Relaxed structures from a DFT study of Cl on O's site in a stack of amorphous SiO2 between W(110) electrodes with 1.8 more O per nm²

They can include metastable forms and reference structures, such as a clean host or a free molecule. Learned potentials proposed many of the starting structures, and made any amorphous part.

A periodic cell (ClO87Si42W80), relaxed in r2SCAN:
210
Lattice="10.3903 0 0 -0.9665 10.9352 0 -0.2517 0.1854 28.5245" pbc="T T T"
W 7.39 0.673 0.026
W 4.554 4.189 0.014
W 4.378 6.834 0.032
W 6.756 8.929 0.014
W 1.407 10.212 0.045
W 4.787 1.253 0.062
W 9.874 2.676 0.096
W 7.191 3.44 0.06
W 1.915 4.703 0.115
W 7.041 6.147 0.14
W 1.585 7.525 0.116
W 9.465 8.057 0.131
W 4.119 9.562 0.095
W 9.21 10.798 0.084
W 3.575 0.343 2.238
W 8.667 1.692 2.222
W 8.2 7.127 2.246
W 7.943 9.877 2.232
W 0.945 0.986 2.259
W 6.012 2.405 2.258
W 3.369 3.058 2.256
W 0.694 3.714 2.263
W 8.448 4.412 2.263
W 5.759 5.112 2.257
W 3.123 5.8 2.266
W 0.467 6.441 2.283
W 5.527 7.852 2.267
W 2.882 8.541 2.264
W 0.224 9.192 2.285
W 5.291 10.595 2.288
W 7.466 0.68 4.498
W 4.808 1.358 4.508
W 2.159 2.039 4.497
W 9.885 2.718 4.523
W 7.227 3.406 4.495
W 4.562 4.094 4.519
W 1.913 4.77 4.521
W 9.647 5.459 4.493
W 6.988 6.128 4.511
W 4.322 6.827 4.503
W 1.676 7.496 4.516
W 9.405 8.186 4.515
W 6.75 8.863 4.494
W 4.074 9.57 4.508
W 1.428 10.24 4.503
W 9.161 10.927 4.494
W 8.689 1.711 6.747
W 0.706 3.765 6.739
W 5.786 5.128 6.734
W 5.538 7.846 6.713
W 2.882 8.519 6.741
W 0.235 9.179 6.738
W 7.971 9.937 6.714
W 3.61 0.32 6.751
W 0.943 1.004 6.752
W 6.017 2.372 6.791
W 3.37 3.067 6.764
W 8.43 4.44 6.764
W 3.113 5.805 6.787
W 0.468 6.456 6.802
W 8.214 7.169 6.755
W 5.3 10.591 6.756
W 2.048 2.045 8.891
W 7.257 3.405 8.87
W 4.314 6.826 8.896
W 6.812 8.888 8.866
W 4.133 9.534 8.915
W 1.497 10.152 8.915
W 9.207 10.817 8.914
W 9.835 2.786 8.968
W 4.555 4.095 9.001
W 9.737 5.435 8.97
W 7.006 6.223 9.024
W 9.427 8.242 8.968
W 7.436 0.695 9.085
W 4.789 1.35 9.079
W 2.035 4.666 9.078
W 1.691 7.537 9.098
O 3.028 0.706 10.086
O 0.449 1.499 10.327
O 6.248 4.506 10.314
O 8.258 2.41 10.497
O 0.036 7.012 10.574
O 4.479 2.723 10.653
Si 5.904 10.04 10.893
Cl 3.023 7.028 11.091
Si 7.415 7.962 11.097
O 4.248 9.765 11.242
Si 3.137 3.564 11.265
Si 7.008 5.478 11.472
Si 0.777 1.781 11.942
O 2.173 2.525 12.12
Si 8.431 2.928 12.072
O 8.143 4.512 12.133
O 6.606 9.063 12.059
Si -0.277 7.349 12.184
O 8.502 7.421 12.248
O 9.96 2.686 12.498
O 3.716 4.445 12.526
O 0.339 8.789 12.532
O 5.949 5.83 12.637
O 0.744 0.372 12.693
Si 3.791 10.04 12.79
O 2.264 10.482 12.848
O 7.467 2.16 13.088
O 5.668 0.359 13.184
Si 0.753 10.161 13.258
O 0.256 6.348 13.365
Si 4.771 5.14 13.504
O 4.128 8.826 13.784
Si 6.797 1.059 14.058
O 4.123 6.269 14.441
O 5.4 4.064 14.509
O 6.925 10.928 14.595
O 2.021 7.714 14.793
Si 3.627 7.732 14.845
Si 0.675 6.831 14.876
O 0.634 10.153 14.865
O 6.093 1.732 15.352
O -0.446 7.835 15.479
Si 5.925 3.283 15.793
O 0.915 5.669 15.949
Si -0.151 9.337 16.02
Si 7.565 10.982 16.083
O 7.433 3.799 16.157
O 4.137 8.135 16.326
O 8.83 10.036 16.256
O 8.934 1.575 16.355
Si 8.603 3.014 16.971
O 4.887 3.405 17.027
O -0.363 3.738 16.972
O 6.51 10.472 17.166
Si 0.862 4.732 17.256
O 2.325 4.06 17.357
O 0.694 9.328 17.393
Si 4.17 7.871 17.921
O 5.147 0.322 18.053
Si 3.64 3.459 18.069
O 4.843 6.426 18.176
Si 5.541 10.452 18.415
O 8.007 2.853 18.459
O 2.66 7.994 18.525
O 3.224 1.991 18.593
O 0.529 5.432 18.689
O 5.127 8.918 18.699
Si 1.452 9.058 18.792
Si 4.035 0.73 19.166
O 4.124 4.297 19.379
O 2.052 10.438 19.39
O 6.685 4.958 19.507
Si 5.168 5.534 19.492
O 7.174 0.184 19.738
Si 7.696 3.714 19.786
O 0.404 8.514 19.898
Si 0.174 4.972 20.212
O 9.105 4.283 20.322
O 4.862 1.102 20.517
O 1.33 3.948 20.735
Si 6.451 1.142 20.844
O 7.006 2.667 20.806
O 4.908 6.453 20.792
O 0.146 6.252 21.18
Si 0.205 7.848 21.364
O 4.069 8.711 21.988
Si 5.067 7.419 22.077
O 9.217 8.342 22.064
Si 1.92 3.6 22.206
O 6.753 0.566 22.32
O 2.818 2.25 22.289
O 6.63 7.799 22.252
O 1.477 8.175 22.303
O 2.302 10.638 22.569
O 2.841 4.812 22.724
Si 2.705 9.097 22.8
O 9.216 1.422 22.861
Si 7.923 8.389 23.035
O 0.635 3.378 23.18
Si 7.99 0.462 23.345
Si 2.788 1.022 23.362
O 4.585 6.632 23.392
O 7.57 9.898 23.458
O 1.223 0.903 23.838
Si 0.036 2.006 23.787
Si 3.764 5.36 23.919
O 4.873 4.289 24.416
O 8.255 7.6 24.418
O 2.933 8.854 24.384
O 3.729 1.218 24.672
O 7.525 0.979 24.822
O 7.358 3.595 24.966
O 9.725 2.352 25.216
O 2.831 5.774 25.156
Si 8.138 2.302 25.526
Si 6.082 4.453 25.468
O 6.554 6.003 25.59
Si 7.909 6.875 25.814
Si 2.575 8.872 25.944
Si 3.403 1.031 26.294
O 1.833 10.3 26.321
O 9.124 5.964 26.386
O 1.587 7.621 26.359
O 1.969 1.878 26.457
Si 2.221 6.015 26.642
O 3.921 8.615 26.848
O 5.602 3.906 26.917
O 7.574 7.9 27.09
O 7.979 2.343 27.171
O 7.346 10.623 27.404
W 1.837 2.204 28.33
W 9.442 5.554 28.279

A periodic cell (O88Si42W80), relaxed in r2SCAN:
210
Lattice="10.3903 0 0 -0.9665 10.9352 0 -0.2517 0.1854 28.5245" pbc="T T T"
W 7.403 0.69 0.035
W 4.564 4.208 0.022
W 4.388 6.849 0.037
W 6.768 8.944 0.017
W 1.417 10.228 0.047
W 4.797 1.269 0.064
W 9.882 2.69 0.103
W 7.203 3.458 0.064
W 1.926 4.719 0.125
W 7.053 6.165 0.147
W 1.593 7.542 0.122
W 9.476 8.075 0.136
W 4.131 9.579 0.102
W 9.22 10.815 0.09
W 3.59 0.363 2.241
W 8.681 1.714 2.231
W 7.956 9.896 2.238
W 0.959 1.005 2.264
W 6.028 2.423 2.265
W 3.383 3.076 2.262
W 0.707 3.733 2.272
W 8.463 4.431 2.269
W 5.773 5.129 2.264
W 3.137 5.819 2.274
W 0.48 6.461 2.288
W 8.212 7.145 2.253
W 5.54 7.87 2.274
W 2.896 8.561 2.268
W 0.237 9.212 2.289
W 5.306 10.613 2.293
W 7.481 0.696 4.508
W 4.823 1.377 4.514
W 2.175 2.057 4.507
W 9.9 2.735 4.533
W 7.243 3.425 4.507
W 4.576 4.112 4.525
W 1.925 4.786 4.528
W 9.659 5.478 4.504
W 7.005 6.145 4.516
W 4.338 6.843 4.505
W 1.69 7.513 4.521
W 9.418 8.206 4.517
W 6.761 8.88 4.501
W 4.085 9.591 4.512
W 1.442 10.261 4.505
W 9.171 10.95 4.497
W 5.807 5.147 6.75
W 5.557 7.862 6.707
W 2.901 8.54 6.742
W 0.237 9.217 6.722
W 7.984 9.959 6.726
W 3.626 0.34 6.761
W 0.961 1.027 6.763
W 8.71 1.733 6.762
W 6.04 2.387 6.793
W 3.383 3.079 6.774
W 0.732 3.789 6.756
W 8.453 4.462 6.775
W 3.143 5.818 6.794
W 0.49 6.48 6.815
W 8.229 7.188 6.757
W 5.311 10.61 6.764
W 2.083 2.037 8.905
W 7.281 3.416 8.881
W 6.782 8.887 8.862
W 4.143 9.511 8.923
W 1.49 10.188 8.922
W 9.223 10.842 8.918
W 9.883 2.831 8.985
W 4.606 4.019 9.006
W 9.751 5.462 9
W 7.016 6.234 9.02
W 4.293 6.833 8.953
W 1.645 7.582 9.005
W 9.421 8.262 8.961
W 7.436 0.701 9.092
W 4.794 1.358 9.117
W 2.09 4.729 9.155
O 3.07 0.702 10.133
O 2.761 6.447 10.217
O 0.486 1.544 10.343
O 6.273 4.52 10.323
O 8.288 2.43 10.504
O 0.071 7.024 10.572
O 4.508 2.739 10.717
Si 5.893 10.045 10.897
Si 7.458 7.985 11.092
O 4.237 9.68 11.247
Si 3.153 3.59 11.281
Si 7.027 5.498 11.479
Si 0.807 1.811 11.962
O 6.634 9.08 12.048
Si 8.454 2.946 12.08
O 8.155 4.528 12.149
O 2.199 2.562 12.16
Si -0.237 7.372 12.173
O 8.543 7.459 12.249
O 9.982 2.707 12.515
O 3.68 4.584 12.479
O 0.406 8.805 12.518
O 5.965 5.854 12.643
O 0.774 0.391 12.693
Si 3.808 10.028 12.788
O 2.299 10.52 12.889
O 5.735 0.331 13.116
O 7.496 2.166 13.095
Si 0.781 10.179 13.263
O 0.285 6.367 13.355
Si 4.768 5.175 13.494
O 4.136 8.823 13.792
Si 6.816 1.051 14.038
O 5.356 4.028 14.448
O 4.167 6.283 14.486
O 6.934 10.924 14.601
O 2.036 7.714 14.81
Si 0.683 6.84 14.874
Si 3.641 7.742 14.87
O 0.636 10.162 14.867
O 6.061 1.711 15.311
O -0.442 7.845 15.469
Si 5.884 3.264 15.746
O 0.907 5.672 15.943
Si -0.149 9.344 16.021
O 7.388 3.784 16.121
Si 7.564 10.984 16.092
O 4.138 8.17 16.346
O 8.835 10.046 16.267
O 8.917 1.583 16.362
Si 8.563 3.026 16.956
O 4.844 3.397 16.978
O -0.414 3.771 16.959
Si 0.834 4.736 17.248
O 6.507 10.469 17.172
O 2.286 4.041 17.349
O 0.696 9.326 17.393
Si 4.167 7.887 17.938
Si 3.617 3.455 18.044
O 5.145 0.325 18.055
O 4.839 6.44 18.177
O 7.964 2.872 18.444
Si 5.54 10.459 18.424
O 2.657 7.999 18.54
O 3.215 1.988 18.582
O 0.517 5.438 18.684
O 5.124 8.928 18.724
Si 1.446 9.063 18.797
Si 4.029 0.735 19.164
O 4.116 4.296 19.346
O 2.046 10.444 19.393
O 6.672 4.972 19.515
Si 5.152 5.537 19.487
O 7.172 0.2 19.742
Si 7.68 3.725 19.782
O 0.395 8.523 19.902
Si 0.164 4.978 20.207
O 9.098 4.281 20.309
O 4.855 1.113 20.515
O 1.325 3.96 20.733
Si 6.443 1.155 20.847
O 6.998 2.679 20.808
O 4.88 6.443 20.794
O 0.13 6.258 21.176
Si 0.19 7.854 21.366
O 4.053 8.707 21.987
Si 5.05 7.414 22.076
O 9.199 8.348 22.059
Si 1.91 3.602 22.203
O 6.614 7.793 22.247
O 6.739 0.579 22.324
O 2.808 2.252 22.284
O 1.459 8.181 22.312
O 2.295 10.641 22.57
O 2.834 4.809 22.73
Si 2.693 9.099 22.803
O 9.209 1.415 22.862
Si 7.904 8.389 23.032
O 0.622 3.377 23.171
Si 7.977 0.466 23.349
Si 2.782 1.027 23.361
O 4.574 6.632 23.396
O 7.543 9.896 23.456
O 1.219 0.906 23.841
Si 0.029 2.006 23.784
Si 3.755 5.36 23.926
O 4.866 4.295 24.429
O 8.245 7.603 24.415
O 2.929 8.861 24.387
O 3.726 1.227 24.668
O 7.52 0.985 24.828
O 7.354 3.601 24.967
O 9.722 2.357 25.213
O 2.819 5.777 25.159
Si 8.136 2.31 25.529
Si 6.081 4.46 25.474
O 6.555 6.009 25.596
Si 7.91 6.883 25.816
Si 2.581 8.887 25.949
Si 3.409 1.046 26.294
O 1.838 10.314 26.325
O 9.128 5.977 26.389
O 1.596 7.635 26.367
O 1.977 1.896 26.461
Si 2.228 6.029 26.65
O 5.608 3.912 26.926
O 3.928 8.634 26.852
O 7.58 7.912 27.092
O 7.988 2.359 27.175
O 7.356 10.639 27.408
W 1.846 2.222 28.336
W 9.454 5.57 28.282
